Relaxed surfaces of ZrO2 (Pbca)

Miller indices refer to the conventional cell with roughly a = 10.1 Å, b = 5.3 Å, c = 5.1 Å. A slab's termination, or an adsorbate's site, needn't be the most stable one. Unless it was free, the lattice is the bulk crystal's, which may come from another functional.

A (211) slab (64 O and 32 Zr atoms), relaxed in r2SCAN:
96
Lattice="7.3333 0 0 -0.2421 12.4728 0 0 0 26.4023" pbc="T T F"
O 4.189 8.838 7.576
O 3.529 1.407 7.806
O 1.401 7.556 7.784
O 2.276 11.059 7.852
O 6.343 4.586 7.981
O 6.019 11.28 8.007
O 2.598 4.818 8.075
O 0.648 1.544 8.471
O 6.064 7.071 8.503
Zr 0.608 5.928 8.579
Zr 3.967 12.149 8.58
Zr 2.528 8.933 8.681
Zr 5.787 9.209 8.683
Zr 2.54 2.866 8.782
Zr 4.537 5.681 8.833
Zr 0.588 11.884 8.752
Zr 6.436 2.829 9.065
O 0.559 9.791 9.304
O 4.427 3.59 9.386
O 5.43 0.962 9.728
O 0.784 3.885 9.679
O 3.345 7.117 9.693
O 4.277 10.253 9.696
O 2.34 12.397 9.992
O 0.651 6.583 10.481
O 7.07 11.752 10.71
O 5.268 5.491 10.763
O 6.057 8.76 10.779
O 2.689 2.504 10.881
O 2.418 9.105 10.995
O 6.334 2.862 11.164
O 2.603 4.951 11.544
Zr 0.509 9.911 11.469
Zr 4.321 3.732 11.621
Zr 2.419 7.001 11.636
Zr 6.184 0.713 11.673
Zr 4.399 9.787 11.738
Zr 0.945 3.602 11.814
Zr 2.78 0.588 11.889
Zr 6.348 6.855 11.881
O 4.267 11.837 11.958
O 0.801 1.477 12.279
O 4.401 7.633 12.359
O 4.456 1.819 12.569
O 0.747 8.002 12.59
O 7.172 5.068 12.706
O 1.555 11.264 12.652
O 6.164 10.123 12.901
O 4.473 4.503 13.502
O 3.464 9.558 13.696
O 6.423 0.335 13.833
O 1.749 3.362 13.751
O 2.556 6.624 13.812
O 6.236 6.993 14.044
O 2.745 0.677 14.124
O 6.37 2.789 14.444
Zr 0.766 1.565 14.513
Zr 4.289 7.771 14.521
Zr 2.358 11.024 14.588
Zr 4.695 1.44 14.729
Zr 6.238 4.839 14.664
Zr 0.885 7.625 14.767
Zr 6.316 10.894 14.782
Zr 2.795 4.716 14.933
O 0.7 9.676 14.859
O 4.303 11.764 15.238
O 0.886 5.521 15.407
O 0.615 12.122 15.521
O 4.58 5.866 15.623
O 5.369 9.135 15.639
O 3.566 2.874 15.693
O 2.652 8.043 15.921
O 0.963 2.229 16.411
O 5.449 1.191 16.674
O 6.36 4.373 16.706
O -0.042 7.509 16.709
O 2.52 10.741 16.723
O 6.21 11.036 17.017
O 2.745 4.835 17.098
Zr 4.201 11.797 17.338
Zr 2.716 2.742 17.65
Zr 6.1 8.945 17.569
Zr 0.763 11.76 17.62
Zr 4.849 5.417 17.72
Zr 0.775 5.693 17.721
Zr 6.67 2.478 17.823
Zr 2.696 8.698 17.823
O 2.898 0.61 17.931
O 4.573 7.555 17.899
O 0.706 9.809 18.327
O 4.618 3.346 18.396
O 4.294 10.04 18.421
O 1.028 3.567 18.55
O 0.016 0.746 18.597
O 1.903 7.071 18.619
O 6.448 5.789 18.827

A (110) slab (48 O and 24 Zr atoms), relaxed in r2SCAN:
72
Lattice="5.0991 0 0 0 11.3854 0 0 0 28.2546" pbc="T T F"
O 2.048 6.655 7.376
O 0.088 0.711 7.498
Zr 1.134 2.303 8.053
Zr 3.335 7.935 8.15
O 5.066 3.993 8.169
O 2.45 3.994 8.28
O 2.445 9.758 8.309
O 4.944 9.339 8.478
O 2.903 1.596 8.737
Zr 3.92 11.17 8.779
Zr 1.259 5.539 8.863
O 4.574 6.658 9.081
Zr 3.747 3.448 9.754
O 0.416 2.161 9.903
O 2.206 7.506 9.855
Zr 1.196 9.356 10.057
O 2.533 10.961 10.544
O 2.499 5.013 10.623
O 5.067 11.032 10.562
O 5.066 4.874 10.793
Zr 3.873 6.605 11.127
O 4.524 8.565 11.079
O 3.09 2.288 11.407
Zr 1.31 1.114 11.464
O 1.911 9.145 12.157
Zr 3.79 10.224 12.18
Zr 1.296 4.731 12.471
O 0.623 2.794 12.574
O 0.044 6.466 12.799
O 2.58 6.538 12.889
O 0.012 0.369 13.005
O 2.568 0.432 13.133
Zr 3.835 2.175 13.403
O 3.192 4.129 13.374
Zr 1.266 8.039 13.728
O 4.444 9.088 13.753
O 0.655 4.737 14.501
Zr 3.833 5.786 14.526
Zr 1.265 0.264 14.851
O 1.907 9.696 14.881
O 2.531 2.008 15.122
O 5.088 2.071 15.249
O 2.519 7.287 15.366
O 5.055 7.36 15.456
O 4.476 11.031 15.68
Zr 3.803 9.095 15.784
Zr 1.309 3.601 16.074
O 3.188 4.68 16.098
O 2.009 0.152 16.847
Zr 3.789 1.326 16.791
Zr 1.227 7.22 17.128
O 0.575 5.26 17.176
O 0.033 8.951 17.462
O 2.6 8.813 17.632
O 0.033 2.793 17.693
O 2.566 2.864 17.711
Zr 3.903 4.469 18.198
O 4.683 0.279 18.352
O 2.894 6.319 18.4
Zr 1.352 10.377 18.501
O 0.525 7.168 19.174
Zr 3.84 8.286 19.391
O 2.196 0.843 19.518
Zr 1.179 2.656 19.476
O 0.155 4.486 19.776
O 2.654 4.067 19.946
O 2.649 9.831 19.974
Zr 1.764 5.89 20.105
O 0.033 9.832 20.086
Zr 3.965 0.137 20.202
O 5.011 1.728 20.757
O 3.051 7.17 20.879

A (011) slab (48 O and 24 Zr atoms), relaxed in r2SCAN:
72
Lattice="7.3333 0 0 0 10.0921 0 0 0 27.8408" pbc="T T F"
O 6.32 1.753 7.543
O 2.585 10.089 8.42
Zr 0.694 1.041 8.474
O 3.493 2.757 8.48
Zr 4.738 1.24 8.582
O 6.618 9.604 8.653
O 0.841 2.844 9.313
Zr 2.759 3.805 10.043
O 4.749 4.751 10.204
O 1.109 5.112 10.244
Zr 2.668 9.011 10.208
O 5.554 2.101 10.275
O 3.555 7.258 10.306
O 4.546 9.937 10.265
O 0.914 0.341 10.419
Zr 6.67 3.895 10.408
Zr 6.577 9.109 10.571
O 0.864 7.888 10.86
O 2.787 2.229 11.299
Zr 4.533 6.229 11.781
Zr 4.523 1.215 12.01
O 2.893 4.869 12.024
O 6.527 5.36 11.961
O 0.04 2.955 12.098
Zr 1.193 6.204 12.051
O 5.575 8.013 12.087
O 2.84 9.928 12.146
O 6.525 0.293 12.246
Zr 1.143 1.254 12.373
O 4.745 2.968 13.007
O 2.802 7.253 12.963
Zr 6.465 3.924 13.781
O 0.158 7.259 13.837
O 4.627 0.285 13.927
O 1.116 4.873 13.867
O 4.842 5.331 13.914
Zr 6.383 8.968 13.886
O 1.978 2.213 14.004
Zr 3.086 3.922 13.955
O 1.02 9.919 13.974
Zr 3.004 8.97 14.06
O 4.724 8.014 14.834
O 6.667 2.207 14.878
Zr 0.993 6.3 15.468
O 2.944 5.339 15.595
O 6.629 4.882 15.695
O 2.096 8.001 15.743
Zr 0.943 1.158 15.79
O 3.894 2.967 15.754
Zr 4.946 6.261 15.83
O 6.577 9.915 15.817
O 2.942 0.314 15.88
Zr 4.937 1.183 16.059
O 6.682 7.275 16.541
O 1.272 2.842 16.981
Zr 2.892 4.063 17.27
O 1.222 5.387 17.422
Zr 2.799 8.941 17.433
O 5.914 2.212 17.534
O 1.027 0.066 17.597
Zr 6.801 3.965 17.633
O 4.923 4.89 17.576
O 3.915 7.147 17.566
O 4.721 9.797 17.637
Zr 6.71 8.851 17.798
O 1.294 7.89 18.528
O 2.852 4.558 19.188
Zr 4.731 6.286 19.259
O 6.884 5.043 19.42
Zr 1.442 6.087 19.367
O 5.976 7.803 19.361
O 3.15 6.799 20.297

A (411) slab (80 O and 40 Zr atoms), relaxed in r2SCAN:
120
Lattice="7.3333 0 0 -0.4842 17.7969 0 0 0 26.818" pbc="T T F"
O 4.211 16.627 7.696
O 4.43 7.328 7.841
O 2.631 1.076 8.552
O 2.541 9.702 8.626
O 6.268 1.234 8.838
O 2.007 5.767 8.827
O 6.099 9.963 8.864
O 2.678 14.644 8.899
Zr 2.521 16.555 8.906
Zr 5.652 16.997 8.918
Zr 2.74 7.661 8.952
Zr 5.896 7.972 8.961
O 0.432 17.053 9.283
O 3.801 3.705 9.423
O 0.624 8.191 9.467
O 4.866 12.516 9.486
Zr 4.264 1.835 9.606
O 0.275 13.628 9.644
Zr 0.965 1.467 9.726
Zr 4.11 10.733 9.689
Zr 0.751 10.336 9.814
O 2.244 11.737 10.012
O 0.611 3.487 10.096
O 4.315 8.473 10.125
O 4.033 17.459 10.107
Zr 2.408 4.785 10.449
O 6.208 6.527 10.508
Zr 2.031 13.699 10.556
O 5.834 15.688 10.563
Zr 6.062 13.333 10.837
O 2.6 1.572 11.025
O 2.567 6.914 10.984
O 2.202 16.004 10.993
Zr 6.319 4.469 11.087
O 6.872 11.37 11.131
O 5.431 2.544 11.204
O 7.305 0.603 11.395
O 1.468 9.475 11.542
O 4.332 5.176 11.631
Zr 0.562 7.538 11.676
O 4.205 10.679 11.694
O 4.161 14.085 11.691
Zr 0.268 16.422 11.673
O 0.706 5.38 11.897
Zr 4.469 7.322 11.939
Zr 4.186 16.197 11.879
O 6.169 8.669 12.009
O 0.502 14.369 12.084
O 4.477 0.302 12.728
O 2.308 12.585 12.679
O 2.594 3.604 12.784
Zr 6.137 1.604 12.92
Zr 5.963 10.599 12.933
O 5.993 12.811 13.032
Zr 2.813 1.533 13.085
O 6.36 3.895 13.079
Zr 2.56 10.454 13.112
O 5.935 16.286 13.099
O 3.368 8.428 13.195
O 1.258 17.389 13.209
O 5.349 6.444 13.609
O 3.239 15.406 13.623
O 0.731 2.142 13.739
Zr 4.278 4.504 13.733
O 0.672 7.547 13.719
Zr 4.047 13.38 13.706
O 0.614 11.023 13.786
Zr 0.954 4.433 13.898
Zr 0.644 13.235 13.885
O 4.497 2.433 14.034
O 2.614 5.735 14.09
O 4.299 11.249 14.139
O 6.105 9.465 14.734
O 0.438 15.165 14.809
O 6.385 0.657 14.921
Zr 2.421 7.637 14.939
Zr 2.138 16.512 14.879
Zr 6.339 7.412 15.145
O 2.446 9.749 15.127
O 2.402 13.155 15.124
Zr 6.045 16.296 15.142
O 2.759 0.861 15.187
O 5.139 14.359 15.276
O 7.119 5.434 15.423
O 1.661 3.493 15.614
Zr 0.773 1.568 15.731
O -0.265 12.464 15.687
O 4.491 4.465 15.793
O 4.405 7.83 15.825
O 4.04 16.92 15.834
Zr 0.545 10.501 15.981
O 0.773 8.146 16.255
Zr 4.576 10.135 16.262
O 0.399 17.306 16.31
Zr 4.683 1.252 16.369
O 6.48 2.55 16.722
O 2.574 6.375 16.711
O 2.292 15.361 16.693
O 4.363 12.097 16.806
Zr 5.856 13.497 17.004
Zr 6.126 4.57 17.092
Zr 2.497 13.1 17.129
Zr 2.827 4.202 17.212
O 6.332 10.206 17.174
O 1.741 11.318 17.332
O 3.29 2.332 17.395
O 5.983 15.643 17.351
O 6.175 6.781 17.535
Zr 0.955 6.836 17.9
Zr 4.086 7.278 17.912
O 3.929 9.19 17.918
Zr 0.711 15.862 17.857
Zr 3.867 16.173 17.866
O 5.085 0.269 17.991
O 0.823 4.803 17.98
O 0.508 13.871 17.954
O 4.066 14.132 18.192
O 4.46 4.961 18.266
O 2.177 16.506 18.977
O 2.396 7.207 19.122

A (311) slab (80 O and 40 Zr atoms), relaxed in r2SCAN with the first 48 atoms held:
120
Lattice="7.3333 0 0 3.3035 14.9238 0 0 0 28.483" pbc="T T F"
O 3.401 8.061 11.833
Zr 7.975 12.875 11.879
O 2.649 3.199 12.024
O 7.952 10.649 12.035
O 6.3 3.49 12.365
O 4.3 10.964 12.354
Zr 6.186 1.32 12.469
O 5.295 6.17 12.483
O 8.021 7.381 12.456
O 7.813 14.833 12.466
Zr 2.778 1.136 12.639
Zr 4.313 4.264 12.934
Zr 0.905 4.079 13.103
O 2.581 5.49 13.106
O 9.707 12.942 13.116
O 5.1 14.153 13.09
O 0.791 1.909 13.208
O 6.094 9.36 13.218
O 4.443 2.201 13.548
O 2.443 9.674 13.538
Zr 2.419 7.449 13.694
O 6.994 12.262 13.739
Zr 6.345 7.264 13.863
Zr 7.838 10.359 14.188
O 7.189 5.361 14.311
Zr 4.43 10.175 14.357
O 6.436 0.499 14.502
O 4.406 7.949 14.513
O 2.755 0.79 14.843
O 8.088 8.264 14.832
O 4.475 4.682 14.935
O 4.268 12.133 14.944
Zr 5.944 13.544 14.948
O 1.749 3.47 14.961
Zr 9.869 13.36 15.117
Zr 0.768 1.564 15.412
Zr 4.693 1.379 15.581
O 6.369 2.791 15.584
O 6.162 10.242 15.594
O 8.887 11.454 15.568
O 2.549 6.66 15.696
O 7.882 14.133 15.686
O 6.231 6.975 16.016
O 4.2 14.425 16.027
Zr 6.207 4.749 16.172
O 3.448 9.563 16.218
Zr 2.799 4.564 16.341
Zr 4.292 7.66 16.666
O 7.987 12.72 7.701
O 2.602 0.189 8.225
O 6.257 0.362 8.499
O 3.591 2.913 8.764
Zr 6.294 12.77 8.919
Zr 9.426 13.272 8.856
Zr 4.231 1.074 9.167
O 6.534 10.9 9.219
O 4.213 13.369 9.162
Zr 0.951 0.692 9.337
O 0.664 2.793 9.443
O 6.289 5.808 9.566
O 2.575 6.065 9.764
Zr 2.515 4.04 10.046
O 8.733 8.734 10.035
O 4.073 10.038 10.031
O 7.79 13.898 9.956
Zr 6.405 3.917 10.276
Zr 7.912 7.044 10.468
O 2.594 0.955 10.616
O 5.414 1.971 10.622
O 6.042 8.108 10.581
Zr 4.498 6.756 10.667
O 9.607 12.185 10.655
O 4.397 4.594 10.787
Zr 5.82 10.144 10.978
O 8.073 4.818 11.109
O 5.976 12.522 11.063
O 7.324 0.038 11.156
Zr 2.508 9.883 11.273
Zr 4.059 12.996 11.739
O 3.586 2.624 16.772
Zr 8.205 7.446 16.864
O 8.212 5.259 17.005
O 6.198 12.774 17.018
O 4.567 5.549 17.302
O 5.442 0.777 17.436
O 0.964 1.878 17.394
Zr 9.729 10.855 17.351
O 9.834 13.019 17.352
O 8.012 9.483 17.455
Zr 6.292 10.685 17.591
Zr 7.862 13.805 17.778
O 6.354 3.889 18.07
O 2.644 7.537 18.055
O 5.37 8.767 18.05
O 4.307 11.371 18.169
Zr 4.429 13.649 18.392
O 2.944 0.001 18.546
O 2.731 4.244 18.515
O 7.966 11.823 18.634
Zr 2.691 2.135 18.671
O 7.267 6.895 18.711
Zr 6.643 1.864 18.842
O 7.218 0.028 19.264
Zr 4.836 4.67 19.264
Zr 8.091 4.941 19.317
O 2.547 9.937 19.276
O 4.613 2.533 19.532
O 1.016 2.738 19.75
O 4.578 6.67 19.857
Zr 6.073 8.127 19.88
O 6.219 10.316 19.907
Zr 2.735 7.728 20.06
O 4.802 12.825 20.136
Zr 4.122 10.934 20.299
O 6.435 4.795 20.434
Zr 8.289 10.589 20.354
O 1.943 5.995 20.521
O 8.074 8.626 20.731
O 4.298 8.913 20.93
O 9.754 11.39 21.365

A (312) slab (96 O and 48 Zr atoms), relaxed in r2SCAN with the first 61 atoms held:
144
Lattice="11.7093 0 0 -2.5238 12.2172 0 0 0 26.9391" pbc="T T F"
O 9.31 2.429 11.249
O 3.349 2.458 11.292
Zr 9.572 9.695 11.275
O 7.762 4.834 11.406
O 3.561 10.928 11.385
Zr 1.821 0.925 11.512
O 2.193 8.167 11.502
O 7.941 8.196 11.544
Zr 0.248 7.137 11.665
O 3.712 0.019 11.882
O 0.729 5.155 11.877
O 5.39 6.142 11.903
O 8.237 11.249 11.855
Zr 1.669 10.254 12.094
Zr 2.62 4.249 12.246
O 5.685 9.195 12.214
O -0.276 9.224 12.256
O 8.388 0.34 12.352
O 10.066 6.463 12.374
O 1.092 2.716 12.466
O 6.841 2.745 12.509
Zr 4.055 7.696 12.483
Zr 4.979 1.66 12.59
O 4.565 3.722 13.145
Zr 6.427 4.807 13.064
O 10.314 3.751 13.188
Zr 4.827 10.989 13.171
O 1.34 0.004 13.28
O 3.018 6.127 13.301
Zr 8.786 2.218 13.408
O 3.197 9.489 13.44
O 9.158 9.46 13.398
Zr 7.213 8.431 13.56
O 6.016 0.326 13.751
O 10.677 1.312 13.777
O 7.694 6.449 13.772
O 0.646 7.435 13.798
Zr 8.634 11.547 13.989
Zr 9.585 5.543 14.142
O 0.941 10.489 14.109
O 3.644 1.633 14.248
O 6.689 10.518 14.152
O 5.322 7.756 14.269
O 2.096 4.039 14.405
O 8.057 4.01 14.362
Zr -0.69 8.989 14.379
Zr 0.235 2.954 14.486
O -0.179 5.016 15.041
Zr 1.683 6.101 14.96
Zr 2.607 0.065 15.067
O 5.569 5.045 15.084
O 8.305 1.298 15.176
O 9.983 7.421 15.197
Zr 4.041 3.512 15.304
O -1.547 10.783 15.336
O 4.414 10.754 15.294
Zr 2.469 9.724 15.456
O 1.272 1.619 15.647
O 5.933 2.606 15.673
O 2.949 7.742 15.668
O 7.61 8.729 15.694
O 10.952 2.742 7.343
O 1.29 0.004 7.473
O 0.297 5.675 7.566
O 1.455 8.371 7.7
O -0.842 9.643 7.863
O 2.998 3.456 8.17
Zr 9.206 10.729 8.219
Zr 10.341 4.478 8.251
O 9.566 6.464 8.311
Zr -0.321 7.601 8.34
Zr 0.392 1.646 8.447
O 3.57 6.471 8.429
O 4.641 0.334 8.464
O 3.715 10.077 8.611
O 10.645 0.152 8.668
Zr 1.996 5.137 8.665
Zr 0.423 11.366 8.652
O 8.46 3.85 8.773
Zr 2.674 8.497 9.219
Zr 4.138 2.232 9.315
O 0.523 3.645 9.393
O 8.265 9.507 9.436
O 2.393 1.042 9.467
O 7.958 1.07 9.471
O 5.575 3.888 9.537
O 6.829 6.91 9.515
Zr 3.992 11.786 9.617
O 1.021 6.854 9.727
Zr 5.033 5.885 9.779
O 1.279 10.109 9.963
O 5.961 10.875 10.006
O -1.315 11.124 10.032
Zr 7.43 2.987 10.227
O 10.286 4.985 10.247
O -1.273 7.946 10.268
O 4.512 7.948 10.339
Zr 6.397 8.906 10.296
Zr 8.767 6.404 10.374
O 3.156 5.082 10.512
Zr 9.617 0.366 10.607
O -0.088 1.455 10.574
O 5.71 1.476 10.55
Zr -0.527 3.486 11.264
O 7.91 11.828 15.939
Zr 6.431 0.612 16.035
Zr 4.996 6.796 16.098
O 1.906 11.818 16.082
O 10.735 2.931 16.202
O 0.556 9.008 16.168
O 3.319 5.275 16.291
O 9.116 5.318 16.322
Zr 6.289 10.329 16.33
Zr 7.203 4.22 16.488
Zr 8.72 7.391 16.819
Zr 9.504 1.392 16.932
O 6.892 6.364 16.942
O 3.325 2.622 16.99
O 0.912 6.29 16.951
Zr -0.659 4.939 17.105
O 5.156 8.763 17.143
O -0.438 12.025 17.16
O 5.49 12.142 17.24
Zr 9.236 11.006 17.304
O 8.349 2.875 17.514
O -1.836 9.031 17.596
O 2.771 10 17.612
Zr 1.434 1.852 17.773
O 5.761 3.978 17.9
O 0.872 3.875 18.049
Zr 0.092 8.271 17.972
O 7.525 10.316 17.959
O 11.399 0.815 18.065
O 5.421 0.853 18.11
Zr 1.292 11.671 18.147
Zr 2.537 5.506 18.232
O -1.311 6.614 18.153
O 4.251 6.665 18.158
Zr 3.685 8.531 18.497
Zr 4.511 2.685 18.62
O 1.978 7.479 18.969
O 0.481 9.999 18.961
O 2.907 1.185 19.097
O 3.316 4.147 19.402

A (411) slab (80 O and 40 Zr atoms), relaxed in r2SCAN with the first 48 atoms held:
120
Lattice="7.3333 0 0 -0.4842 17.7969 0 0 0 24.7585" pbc="T T F"
O 5.295 6.497 10.484
O 3.206 15.374 10.499
O 0.791 2.177 10.608
O 0.687 7.701 10.627
Zr 4.313 4.547 10.665
O 0.619 10.995 10.664
Zr 4.05 13.427 10.677
Zr 0.905 4.34 10.807
Zr 0.642 13.221 10.819
O 4.443 2.418 10.986
O 2.581 5.738 11.007
O 4.3 11.262 11.024
O 6.436 0.6 11.694
O 6.094 9.553 11.656
O 0.48 15.078 11.674
Zr 2.419 7.595 11.861
Zr 2.156 16.475 11.873
Zr 6.345 7.388 12.003
O 2.443 9.82 12.017
Zr 6.081 16.269 12.015
O 2.755 0.841 12.072
O 2.374 13.115 12.054
O -0.145 5.441 12.182
O 5.1 14.318 12.197
O 1.749 3.479 12.562
O 6.994 12.355 12.577
Zr 0.768 1.528 12.743
O 4.475 4.682 12.705
O 4.406 7.976 12.742
O 4.095 16.955 12.686
Zr 0.504 10.408 12.756
Zr 4.693 1.322 12.885
Zr 4.43 10.202 12.898
O 6.369 2.719 13.085
O 0.755 8.244 13.102
O 0.413 17.197 13.065
O 2.549 6.535 13.734
O 4.268 12.059 13.752
O 2.407 15.379 13.772
Zr 6.207 4.576 13.939
Zr 5.944 13.457 13.952
Zr 2.799 4.37 14.081
O 6.231 6.802 14.095
O 6.162 10.096 14.132
Zr 2.536 13.25 14.094
O 6.058 15.62 14.15
O 3.643 2.423 14.26
O 1.554 11.3 14.275
O 0.847 4.298 6.801
O 0.662 13.315 6.886
O 6.189 15.791 7.363
O 6.326 6.699 7.595
O 2.497 16.008 7.717
O 2.566 6.949 7.803
Zr 6.491 4.578 7.941
Zr 2.341 4.943 7.882
Zr 2.223 14.03 7.937
O 5.781 2.718 7.965
Zr 6.414 13.949 7.952
O 1.955 0.926 8.111
O 4.298 14.051 8.332
O 4.408 5.19 8.421
O 1.357 9.537 8.401
Zr 0.585 16.981 8.381
O 6.622 0.139 8.614
Zr 0.587 7.733 8.614
O 4.23 10.685 8.624
Zr 4.569 7.319 8.731
Zr 4.52 16.413 8.718
O 0.766 5.485 9.046
O 6.076 8.755 8.957
O 0.643 14.638 9.081
O 2.644 3.625 9.512
O 2.304 12.67 9.533
O 4.355 0.339 9.556
Zr 6.084 1.738 9.711
O 6.147 12.749 9.719
Zr 2.577 10.343 9.763
Zr 5.861 10.586 9.824
Zr 2.661 1.449 9.902
O 6.319 3.987 10.025
O 3.374 8.403 10.063
O 5.743 15.72 10.068
O 1.16 17.321 10.232
O 5.689 0.475 14.526
O 1.106 2.077 14.69
O 3.475 9.393 14.696
O 0.53 13.809 14.733
Zr 0.988 7.211 14.934
Zr 4.188 16.348 14.857
O 0.702 5.048 15.039
Zr 4.272 7.454 14.995
Zr 0.765 16.059 15.047
O 4.545 5.126 15.225
O 4.205 14.172 15.246
O 2.494 17.458 15.203
O 6.206 3.159 15.678
O 6.083 12.311 15.713
O 0.773 9.042 15.801
Zr 2.329 1.384 16.04
Zr 2.28 10.478 16.028
O 2.619 7.112 16.135
Zr 6.262 10.064 16.144
O 0.227 17.658 16.145
O 2.441 12.607 16.338
Zr 6.264 0.815 16.377
O 2.551 3.746 16.427
O 5.492 8.26 16.358
O 4.894 16.871 16.648
Zr 0.435 3.848 16.806
Zr 4.626 3.767 16.822
Zr 0.358 13.219 16.818
O 1.068 15.079 16.794
Zr 4.509 12.854 16.876
O 4.352 1.789 17.041
O 4.283 10.848 16.955
O 0.523 11.098 17.164
O 0.66 2.006 17.396
O 6.187 4.482 17.872
O 6.003 13.499 17.958
